Relaxed structures from a DFT study of these cases:
- a Ga vacancy with added H near the interface of amorphous HfO2 on amorphous InGa3Zn2O8
- a Ga vacancy near the interface of amorphous HfO2 on amorphous InGa3Zn2O8

They can include metastable forms and reference structures, such as a clean host or a free molecule. Learned potentials proposed many of the starting structures, and made any amorphous part.

A periodic cell (Ga29HHf40In10O160Zn20), relaxed in r2SCAN:
260
Lattice="11 0 0 0 11 0 0 0 25.96" pbc="T T T"
O 6.324 8.39 -0.001
Ga 0.876 4.847 0.197
O 0.622 1.312 0.352
Ga 1.827 9.335 0.549
O 4.518 5.743 0.72
O 4.307 10.983 0.651
O 0.615 7.976 0.772
O 10.273 5.82 0.944
O 3.475 8.46 0.909
Zn 4.773 1.889 0.989
In 9.717 2.444 1.075
O 7.687 9.973 1.332
Zn 7.273 0.861 1.732
O 1.835 5.498 1.685
O 7.175 5.865 1.7
Zn 7.09 7.971 1.794
In 9.774 9.836 1.836
O 1.013 10.342 1.911
Ga 1.383 1.284 2.112
O 6.23 2.607 2.136
Zn 5.737 4.566 2.139
Ga 4.511 9.772 2.096
O 3.142 2.015 2.151
Ga 0.502 6.763 2.271
O 9.062 7.792 2.304
O 0.57 3.025 2.354
O 9.325 0.877 2.472
O 8.887 3.72 2.544
Ga 8.888 5.604 2.522
In 3.464 6.772 2.456
Zn 2.623 3.828 2.675
O 5.238 8.075 2.856
O 5.755 0.057 3.002
O 1.69 7.856 3.159
O 4.222 4.902 3.354
O 3.317 10.162 3.447
Zn 7.579 2.841 3.65
O 10.575 5.789 3.555
Zn 4.027 1 3.689
Ga 1.477 9.665 3.723
Ga 0.141 4.054 3.867
O 1.157 0.757 4.036
O 10.3 9.651 3.975
O 8.138 6.079 4.245
In 10.07 0.8 4.515
O 1.878 4.253 4.525
In 9.064 7.948 4.482
Ga 6.737 10.663 4.489
Ga 5.464 7.885 4.713
O 7.112 8.897 4.661
O 3.475 6.909 4.846
O 7.998 1.009 4.936
O 10.207 2.966 5.016
O 6.54 3.641 5.003
Ga 3.418 5.063 5.128
O 3.667 1.958 5.249
Ga 7.225 5.216 5.55
O 1.613 9.352 5.588
O 5.927 6.482 5.766
O 5.895 0.206 6.024
In 1.892 1.219 6.005
Zn 5.048 2.937 6.098
Ga 2.754 8.043 6.092
O 4.561 8.706 6.306
O 9.7 7.91 6.446
O 10.804 0.318 6.537
Zn 10.996 9.308 6.686
Ga 7.472 1.117 6.802
Ga 10.416 3.41 6.79
O 4.026 4.554 6.787
Ga 4.738 10.364 7.136
O 8.027 5.147 7.218
O 10.614 5.157 7.221
O 1.018 2.621 7.291
O 3.046 0.048 7.408
Zn 5.651 7.286 7.446
O 6.277 2.353 7.477
O 9.084 2.296 7.562
Ga 9.211 6.561 7.645
O 2.036 7.477 7.679
O 8.336 10.729 7.787
Ga 9.944 0.628 8.232
Zn 0.866 5.968 8.35
O 7.444 7.551 8.317
O 5.787 10.19 8.623
In 7.652 3.627 8.684
Ga 4.175 4.744 8.687
O 0.349 9.899 8.673
Ga 7.499 9.364 8.834
O 4.563 6.752 8.926
Ga 2.166 10.405 8.903
Zn 1.737 2.727 8.98
Zn 5.403 1.671 9.105
O 3.724 2.942 9.108
O 10.285 6.985 9.126
O 5.941 4.656 9.341
Ga 2.862 7.458 9.393
O 2.401 5.527 9.569
O 3.421 9.239 9.56
O 7.163 1.973 9.845
Ga 10.713 8.613 9.942
O 1.902 0.85 9.964
O 9.91 1.1 10.079
In 6.502 6.527 10.115
O 8.955 9.305 10.153
O 8.972 4.321 10.27
O 6.499 8.741 10.529
Ga 4.919 9.875 10.549
O 4.781 0.696 10.612
O 1.373 7.894 10.588
O 1.215 3.245 10.751
Ga 8.25 1.219 10.99
H 10.474 5.807 10.971
Zn 0.466 0.46 11.145
In 3.335 2.058 11.114
O 8.19 5.336 11.053
Ga 1.935 4.943 11.363
O 0.026 5.375 11.647
O 3.558 4.062 11.738
Ga 7.925 9.192 11.693
O 0.077 9.656 11.85
O 5.488 6.48 11.916
In 10.425 3.182 11.952
O 7.572 10.94 12.188
O 4.58 9.37 12.31
O 8.467 2.29 12.489
Ga 1.181 8.148 12.453
Zn 7.814 4.222 12.613
Ga 4.887 4.931 12.563
O 2.12 6.395 12.77
O 3 1.115 12.922
O 0.159 1.345 12.894
Zn 5.762 8.034 13.092
O 7.741 8.077 13.073
O 6.12 3.782 13.28
O 1.143 3.814 13.364
O 10.674 7.519 13.433
Zn 10.402 10.509 13.438
Zn 3.518 10.306 13.525
O 9.478 4.425 13.683
Hf 0.184 5.613 13.842
O 2.193 8.706 13.991
Hf 7.401 0.995 14.085
Hf 1.791 2.113 14.114
O 4.26 5.306 14.312
Zn 9.058 7.737 14.459
Hf 3.179 6.964 14.63
O 8.854 10.796 14.634
O 4.989 7.921 14.875
O 5.712 1.892 15.01
O 0.283 10.499 15.143
O 6.211 10.497 15.216
O 8.579 2.228 15.301
Hf 5.259 3.836 15.267
O 1.621 5.778 15.287
O 3.09 10.852 15.372
O 3.161 2.966 15.457
O 10.043 5.956 15.613
O 7.049 4.953 15.698
O 0.715 1.909 15.809
Hf 8.926 4.217 15.784
Hf 9.978 0.844 16.075
O 8.083 7.998 16.05
Hf 1.607 9.448 16.123
Hf 4.758 0.556 16.304
Hf 6.214 8.739 16.346
O 2.752 7.687 16.553
O 0.014 8.098 16.778
O 10.974 4.036 16.949
Hf 0.655 6.174 17.034
Hf 1.903 2.989 17.172
O 5.278 3.999 17.261
O 4.771 9.755 17.463
O 9.938 10.401 17.519
O 5.512 7.182 17.574
O 6.076 1.156 17.731
O 8.441 4.276 17.724
O 3.538 1.767 17.83
Hf 9.12 8.484 17.783
O 9.599 1.848 17.858
Hf 6.781 5.541 17.881
O 2.129 10.122 17.872
O 2.172 4.849 17.973
O 7.361 9.559 18.023
Hf 3.691 8.062 18.401
O 1.09 1.788 18.632
O 8.224 6.809 18.657
Hf 5.295 2.76 18.894
Hf 10.113 3.639 18.857
O 10.768 5.747 18.866
O 1.709 7.534 19.007
Hf 10.183 0.456 19.234
Hf 2.71 0.481 19.328
Hf 6.584 10.986 19.353
O 6.17 4.664 19.564
O 3.877 6.394 19.629
O 10.14 8.398 19.565
O 6.997 2.063 19.869
Hf 1.818 5.633 19.902
O 4.681 0.921 20.005
O 3.464 9.414 20.005
O 8.903 4.497 20.236
O 0.843 10.731 20.167
O 8.491 10.803 20.152
O 0.773 3.918 20.3
Hf 9.472 6.467 20.429
O 9.917 2.087 20.454
O 4.164 3.424 20.454
Hf 0.937 8.738 20.533
O 6.235 9.788 21.012
O 2.385 1.583 21.141
Hf 4.75 5.311 21.213
Hf 7.634 3.312 21.305
O 0.419 6.757 21.263
O 8.096 7.679 21.32
Hf 0.596 2.33 21.531
O 2.683 5.601 21.735
Hf 4.422 9.048 21.854
Hf 8.2 9.614 21.853
Hf 4.211 2.011 22.047
O 5.331 7.187 21.993
O 10.341 9.461 21.959
O 6.637 4.905 22.057
O 2.326 8.429 22.092
O 9.146 5.682 22.435
O 6.226 2.153 22.509
O 4.229 10.958 22.52
O 4.237 3.981 22.922
O 8.7 2.835 22.957
Hf 7.277 6.674 22.952
O 0.483 3.499 23.13
Hf 1.659 6.76 23.078
O 0.465 0.944 23.221
O 7.293 8.693 23.521
O 8.743 10.758 23.517
Hf 10.736 10.158 23.78
Hf 9.65 4.404 23.905
O 3.181 1.706 24.029
O 0.354 8.192 23.96
O 4.309 8.914 24.005
Hf 7.107 2.195 24.405
O 3.13 6.369 24.393
O 0.338 5.787 24.51
O 5.823 5.972 24.469
Hf 3.938 10.846 24.557
O 6.084 0.295 24.658
Hf 1.274 2.194 24.663
O 8.534 6.476 24.71
Hf 4.155 4.492 24.818
O 1.925 10.265 24.938
O 8.055 3.886 25.122
Hf 7.53 9.982 25.17
O 5.43 2.996 25.398
Hf 10.214 7.353 25.402
Hf 4.668 7.459 25.366
O 10.69 3.493 25.524
O 2.345 3.825 25.482
O 9.645 9.405 25.539
Zn 7.207 5.457 25.814
O 8.206 1.236 25.872

A periodic cell (Ga29HHf40In10O160Zn20), relaxed in r2SCAN:
260
Lattice="11 0 0 0 11 0 0 0 25.96" pbc="T T T"
Ga 0.851 4.841 0.195
O 0.62 1.334 0.377
Ga 1.802 9.345 0.547
O 4.5 5.733 0.724
O 4.278 10.982 0.661
O 0.543 8.022 0.8
O 3.442 8.45 0.91
Zn 4.753 1.885 0.989
O 10.253 5.819 0.95
In 9.721 2.43 1.089
O 7.668 9.964 1.32
Zn 7.261 0.852 1.722
O 1.817 5.497 1.683
O 7.163 5.853 1.692
Zn 7.067 7.961 1.786
In 9.764 9.813 1.823
O 1.019 10.353 1.922
Ga 1.388 1.285 2.131
O 6.203 2.609 2.142
Zn 5.701 4.569 2.089
Ga 4.488 9.765 2.097
O 3.143 2.02 2.18
Ga 0.487 6.761 2.27
O 9.027 7.779 2.308
O 0.572 3.026 2.391
O 9.32 0.853 2.467
O 8.865 3.7 2.546
Ga 8.876 5.583 2.512
In 3.449 6.763 2.462
Zn 2.618 3.834 2.707
O 5.22 8.067 2.853
O 5.747 0.049 3.005
O 1.683 7.841 3.164
O 4.229 4.899 3.376
O 3.314 10.147 3.469
Zn 7.534 2.849 3.638
O 10.565 5.782 3.559
Zn 4.023 0.992 3.706
Ga 1.467 9.648 3.73
Ga 0.158 4.061 3.903
O 10.31 9.624 3.96
O 1.16 0.744 4.053
O 8.128 6.04 4.243
In 10.072 0.785 4.498
In 9.059 7.92 4.475
Ga 6.733 10.636 4.485
O 1.893 4.277 4.568
Ga 5.453 7.864 4.707
O 7.1 8.869 4.665
O 8.006 0.967 4.935
O 3.471 6.911 4.867
O 10.227 2.957 5.042
O 6.588 3.554 5.107
Ga 3.458 5.063 5.17
O 3.665 1.914 5.292
Ga 7.221 5.187 5.546
O 1.623 9.344 5.608
O 5.884 6.418 5.721
O 5.901 0.192 6.029
In 1.892 1.139 6.032
Ga 2.775 8.047 6.125
Zn 5.04 2.882 6.16
O 4.595 8.684 6.343
O 9.706 7.856 6.424
O 10.78 0.264 6.511
Zn 10.994 9.248 6.698
Ga 7.484 1.09 6.785
Ga 10.444 3.366 6.822
O 4.056 4.513 6.84
Ga 4.764 10.346 7.162
O 1.002 2.515 7.344
O 7.945 5.195 7.261
O 3.064 0.002 7.442
O 10.544 5.082 7.37
Zn 5.663 7.212 7.419
O 6.29 2.29 7.56
O 9.065 2.274 7.57
Ga 9.164 6.595 7.717
O 2.098 7.453 7.715
O 8.333 10.721 7.809
Ga 9.974 0.582 8.202
Zn 0.878 5.974 8.35
O 7.418 7.604 8.261
In 7.646 3.62 8.617
O 0.385 9.913 8.674
O 5.804 10.329 8.675
Ga 4.163 4.661 8.775
Ga 7.486 9.371 8.848
O 4.596 6.648 8.908
Ga 2.208 10.348 8.945
Zn 1.728 2.665 9.037
O 10.387 7.108 9.024
O 3.718 2.851 9.15
Zn 5.437 1.562 9.162
Ga 2.908 7.396 9.446
O 5.926 4.523 9.568
O 2.393 5.48 9.609
O 3.498 9.191 9.579
O 1.96 0.788 10.023
O 9.907 1.018 10.038
Ga 10.759 8.647 9.971
O 7.182 2.05 10.053
In 6.461 6.524 10.153
O 8.963 9.271 10.168
O 8.476 5.78 10.45
O 8.554 4.3 10.517
O 6.5 8.731 10.508
O 1.421 7.904 10.614
Ga 4.936 9.868 10.628
O 1.038 3.194 10.741
O 4.879 0.704 10.771
Ga 8.326 0.996 11.004
H 10.321 5.841 11.092
Zn 0.47 0.49 11.161
In 3.342 1.98 11.199
Ga 1.831 4.821 11.389
Zn 7.036 3.41 11.522
O 3.51 4.007 11.697
O 10.944 5.363 11.677
Ga 7.954 9.033 11.705
O 5.183 6.628 11.814
O 0.102 9.649 11.866
In 10.221 3.249 12.028
O 7.643 10.776 12.227
O 4.639 9.399 12.38
O 8.347 2.169 12.48
Ga 4.696 5.063 12.517
Ga 1.182 8.105 12.479
O 10.978 1.367 12.836
O 2.123 6.355 12.81
O 2.837 0.973 12.951
O 6.17 4.086 12.999
O 7.707 7.899 13.053
Zn 5.747 7.997 13.135
O 1.274 3.805 13.299
O 10.659 7.485 13.444
Zn 10.434 10.451 13.479
Zn 3.542 10.251 13.608
O 9.715 4.26 13.832
Hf 0.256 5.593 13.882
O 2.174 8.674 14.03
Hf 7.419 0.89 14.118
Hf 1.573 2.025 14.069
O 4.281 5.279 14.363
Zn 8.973 7.518 14.491
O 5.739 2.062 14.741
Hf 3.2 6.973 14.699
O 8.935 10.724 14.695
O 4.984 7.955 14.916
Hf 5.708 4.058 15.063
O 0.545 10.81 15.069
O 8.489 2.181 15.34
O 6.161 10.647 15.264
O 1.667 5.731 15.367
O 3.049 2.495 15.488
O 3.352 10.591 15.517
O 7.3 5.106 15.602
O 10.069 6.01 15.632
O 0.433 2.213 15.744
Hf 9.125 4.151 15.81
O 7.984 8.032 16.042
Hf 9.961 0.877 16.097
Hf 4.596 1.028 16.123
Hf 1.608 9.491 16.14
Hf 6.162 8.896 16.421
O 2.756 7.718 16.59
O 0.032 8.152 16.703
O 5.39 3.954 17.049
O 10.951 4.144 17.04
Hf 1.83 3.018 17.147
Hf 0.69 6.242 17.089
O 5.493 7.192 17.53
O 10.081 10.411 17.491
O 5.943 1.209 17.621
O 8.423 4.273 17.717
Hf 9.14 8.514 17.711
Hf 6.826 5.616 17.822
O 3.491 1.889 17.883
O 9.525 1.852 17.876
O 4.937 9.716 17.938
O 7.476 9.682 17.923
O 2.143 10.149 17.879
O 2.182 4.851 18.007
Hf 3.697 8.081 18.442
O 1.041 1.819 18.56
O 8.241 6.86 18.622
Hf 5.266 2.841 18.82
Hf 10.052 3.66 18.892
O 10.747 5.778 18.898
O 1.658 7.522 18.966
Hf 6.394 10.937 19.227
Hf 10.051 0.43 19.253
Hf 2.655 0.525 19.321
O 6.066 4.766 19.442
O 10.133 8.454 19.523
O 3.84 6.461 19.678
O 6.909 2.096 19.801
Hf 1.776 5.632 19.923
O 4.611 0.942 19.992
O 3.234 9.425 20.088
O 8.348 10.816 20.123
O 8.839 4.542 20.246
O 0.76 10.798 20.164
O 0.716 3.919 20.322
O 4.162 3.449 20.435
Hf 9.457 6.515 20.428
O 9.839 2.1 20.458
Hf 0.963 8.783 20.504
O 6.124 9.755 20.944
O 2.339 1.621 21.139
Hf 4.731 5.324 21.196
Hf 7.614 3.261 21.282
O 0.402 6.804 21.253
O 8.037 7.691 21.292
Hf 0.535 2.312 21.538
O 2.646 5.598 21.747
Hf 8.095 9.631 21.809
Hf 4.349 9.048 21.868
O 10.258 9.481 21.923
Hf 4.191 2.015 22.007
O 6.632 4.9 21.987
O 5.286 7.186 22.014
O 2.265 8.444 22.153
O 9.14 5.724 22.447
O 6.213 2.143 22.495
O 4.199 10.966 22.518
O 8.692 2.824 22.938
O 4.229 3.977 22.905
Hf 7.237 6.676 22.936
O 0.458 3.492 23.131
Hf 1.613 6.764 23.081
O 0.413 0.939 23.228
O 7.216 8.697 23.494
O 8.66 10.764 23.491
Hf 10.649 10.153 23.739
Hf 9.63 4.402 23.883
O 3.152 1.717 24.021
O 0.291 8.197 23.954
O 4.273 8.924 24.013
Hf 7.09 2.194 24.399
O 3.091 6.365 24.4
O 0.302 5.791 24.519
O 5.784 5.962 24.454
Hf 3.907 10.861 24.558
O 6.053 0.304 24.673
Hf 1.25 2.184 24.664
O 8.48 6.527 24.715
Hf 4.128 4.48 24.796
O 1.907 10.282 24.945
O 8.01 3.915 25.066
Hf 7.482 9.962 25.155
O 5.406 2.994 25.398
Hf 10.173 7.356 25.402
Hf 4.627 7.453 25.355
O 10.654 3.493 25.523
O 2.315 3.822 25.474
O 9.59 9.411 25.514
Zn 7.176 5.473 25.8
O 8.189 1.265 25.879
O 6.287 8.378 25.957

A periodic cell (Ga29HHf40In10O160Zn20, charge -1, net moment 1 μB), relaxed in r2SCAN:
260
Lattice="11 0 0 0 11 0 0 0 25.96" pbc="T T T"
O 6.306 8.401 0.011
Ga 0.852 4.848 0.195
O 0.62 1.33 0.366
Ga 1.814 9.349 0.538
O 4.432 5.841 0.625
O 4.34 0.019 0.659
O 0.544 8.034 0.803
O 3.47 8.498 0.881
Zn 4.829 1.931 1.018
O 10.268 5.834 0.956
In 9.722 2.428 1.082
O 7.7 9.978 1.326
O 1.834 5.493 1.669
Zn 7.287 0.834 1.758
O 7.131 5.781 1.796
Zn 7.063 7.944 1.79
In 9.781 9.817 1.825
O 1.026 10.356 1.916
Ga 1.408 1.286 2.117
Ga 4.519 9.77 2.076
O 3.168 2.025 2.154
O 6.317 2.503 2.22
Ga 0.539 6.765 2.267
O 9 7.773 2.308
O 0.6 3.024 2.359
In 3.516 6.742 2.383
O 9.345 0.871 2.505
Ga 8.906 5.621 2.532
O 8.95 3.727 2.572
Zn 2.624 3.83 2.675
Zn 5.994 4.403 2.716
O 5.247 8.064 2.844
O 5.771 0 3.043
O 1.756 7.843 3.125
O 4.219 4.894 3.36
O 3.334 10.167 3.434
O 10.608 5.808 3.553
Zn 4.077 0.996 3.665
Ga 1.521 9.64 3.705
Zn 7.835 2.698 3.773
Ga 0.136 4.055 3.856
O 1.186 0.746 4.042
O 10.322 9.617 3.953
O 8.212 6.053 4.303
In 10.118 0.738 4.547
O 1.875 4.261 4.531
In 9.063 7.951 4.49
Ga 6.754 10.664 4.54
Ga 5.463 7.868 4.699
O 7.118 8.894 4.692
O 6.53 3.755 4.764
O 3.511 6.914 4.856
O 8.039 1.013 4.977
O 10.195 2.951 5.003
Ga 3.409 5.074 5.137
O 3.716 1.949 5.23
Ga 7.27 5.207 5.599
O 1.646 9.334 5.572
O 5.974 6.481 5.76
In 1.956 1.162 5.994
Zn 5.099 2.963 6.024
O 5.931 0.253 6.067
Ga 2.791 8.039 6.109
O 4.595 8.722 6.285
O 9.762 7.879 6.428
O 10.867 0.293 6.554
Zn 0.055 9.27 6.716
Ga 10.497 3.378 6.778
O 4.097 4.563 6.768
Ga 7.496 1.127 6.901
Ga 4.78 10.363 7.146
O 1.12 2.615 7.238
O 10.677 5.122 7.213
O 8.06 5.1 7.276
O 3.084 0.014 7.425
O 6.361 2.503 7.386
Zn 5.733 7.36 7.414
O 9.158 2.306 7.572
Ga 9.256 6.537 7.612
O 2.099 7.455 7.699
O 8.412 10.662 7.685
Ga 9.969 0.61 8.223
O 7.488 7.593 8.284
Zn 0.93 5.905 8.384
O 5.82 10.145 8.612
Ga 4.309 4.744 8.684
O 0.459 9.77 8.652
In 7.741 3.55 8.803
Ga 7.577 9.398 8.836
Zn 1.915 2.606 8.902
O 4.654 6.735 8.876
Ga 2.233 10.339 8.936
Zn 5.418 1.758 9.104
O 3.848 2.959 9.081
O 10.319 6.882 9.103
Ga 2.939 7.435 9.413
O 7.289 1.567 9.5
O 6.078 4.658 9.474
O 2.516 5.534 9.559
O 3.505 9.202 9.628
Ga 10.794 8.496 9.905
O 1.932 0.787 9.964
O 9.98 0.991 10.018
In 6.5 6.664 10.121
O 9.073 9.197 10.1
O 4.765 0.75 10.585
H 9.128 6.195 10.637
O 1.427 7.869 10.63
O 6.621 8.881 10.562
Ga 5.005 9.943 10.569
O 1.476 3.195 10.672
O 8.808 3.338 10.835
Ga 8.304 1.45 10.979
Zn 0.456 0.322 11.107
O 8.282 6.154 11.118
In 3.312 2.028 11.239
Ga 2.05 4.954 11.341
O 3.683 4.057 11.74
O 0.22 5.285 11.673
Ga 8.12 9.18 11.685
In 10.685 3.236 11.761
O 5.341 6.646 11.869
O 0.079 9.605 11.966
Zn 8.155 4.591 12.299
O 8.205 10.978 12.261
O 4.794 9.549 12.375
O 7.081 1.904 12.483
Ga 4.969 5.016 12.515
Ga 1.148 8.088 12.509
O 10.834 1.355 12.73
O 2.251 6.372 12.837
O 2.725 0.894 12.892
O 6.486 4.151 13.101
Zn 5.837 8.097 13.127
O 7.792 8.248 13.183
O 1.28 3.593 13.414
Zn 10.139 10.543 13.38
O 10.697 7.373 13.464
O 9.578 4.264 13.649
Zn 3.518 10.209 13.552
Hf 0.327 5.457 13.769
O 2.175 8.651 14.04
Hf 1.429 1.773 14.132
Hf 7.237 0.83 14.22
O 4.402 5.231 14.359
Zn 9.059 7.545 14.508
Hf 3.239 6.911 14.673
O 5.553 2.044 14.847
O 8.829 10.681 14.818
O 5.01 7.93 14.893
Hf 5.807 4.029 15.109
O 0.503 10.912 15.059
O 8.32 2.172 15.32
O 1.716 5.662 15.337
O 6.017 10.601 15.315
O 3.278 10.539 15.464
O 2.83 2.284 15.561
O 0.088 2.37 15.647
O 7.394 5.081 15.642
O 10.147 5.878 15.573
Hf 9.229 4.054 15.809
Hf 9.846 0.863 16.118
O 8 7.952 16.071
Hf 1.571 9.493 16.097
Hf 4.484 0.953 16.198
Hf 6.171 8.836 16.42
O 2.72 7.703 16.574
O 10.991 8.115 16.654
Hf 0.71 6.22 17.029
O 5.422 4.005 17.083
O 10.979 4.148 17.125
Hf 1.758 3.012 17.152
O 5.497 7.182 17.533
O 10.13 10.397 17.503
O 5.916 1.217 17.634
O 8.476 4.271 17.699
Hf 9.147 8.515 17.715
Hf 6.87 5.607 17.813
O 2.159 10.163 17.833
O 9.444 1.837 17.904
O 3.468 1.94 17.938
O 4.923 9.721 17.902
O 7.483 9.695 17.899
O 2.21 4.84 17.999
Hf 3.681 8.09 18.415
O 0.977 1.769 18.508
O 8.255 6.867 18.643
Hf 5.268 2.859 18.826
Hf 10.041 3.653 18.924
O 10.763 5.803 18.897
O 1.663 7.546 18.964
Hf 6.401 10.955 19.223
Hf 10.064 0.425 19.255
Hf 2.659 0.514 19.329
O 6.114 4.765 19.46
O 10.136 8.473 19.528
O 3.846 6.48 19.671
O 6.908 2.1 19.81
Hf 1.776 5.643 19.891
O 4.613 0.939 19.996
O 3.232 9.447 20.072
O 8.351 10.816 20.12
O 0.779 10.8 20.168
O 0.728 3.915 20.301
O 8.846 4.552 20.267
Hf 9.465 6.532 20.428
O 9.856 2.093 20.474
O 4.19 3.469 20.454
Hf 0.97 8.787 20.504
O 6.13 9.769 20.948
O 2.34 1.652 21.117
Hf 4.725 5.356 21.209
O 0.402 6.818 21.248
Hf 7.58 3.292 21.288
O 8.043 7.704 21.299
Hf 0.539 2.333 21.551
O 2.636 5.601 21.723
Hf 8.102 9.639 21.81
Hf 4.35 9.076 21.864
O 10.266 9.496 21.922
Hf 4.186 2.047 22.02
O 6.627 4.929 22.005
O 5.286 7.213 22.033
O 2.269 8.455 22.145
O 6.204 2.168 22.505
O 9.148 5.753 22.465
O 4.194 10.998 22.513
O 8.667 2.869 22.949
O 4.228 4.012 22.924
Hf 7.256 6.685 22.963
O 0.447 3.512 23.137
Hf 1.609 6.769 23.066
O 0.425 0.951 23.225
O 7.253 8.7 23.517
O 8.677 10.776 23.489
Hf 10.66 10.162 23.738
Hf 9.608 4.43 23.918
O 3.151 1.738 24.016
O 0.29 8.204 23.954
O 4.282 8.974 23.991
O 3.112 6.4 24.331
Hf 7.095 2.207 24.409
O 0.307 5.803 24.526
O 5.823 5.973 24.463
Hf 3.923 10.892 24.564
O 6.072 0.321 24.651
Hf 1.252 2.201 24.663
Hf 4.134 4.519 24.83
O 8.483 6.471 24.762
O 1.922 10.299 24.945
O 8.021 3.902 25.129
Hf 7.503 9.991 25.166
Hf 4.652 7.48 25.315
O 5.42 3.018 25.409
Hf 10.169 7.36 25.406
O 10.659 3.5 25.526
O 2.317 3.839 25.47
O 9.601 9.418 25.515
O 8.212 1.249 25.865
Zn 7.112 5.418 25.893
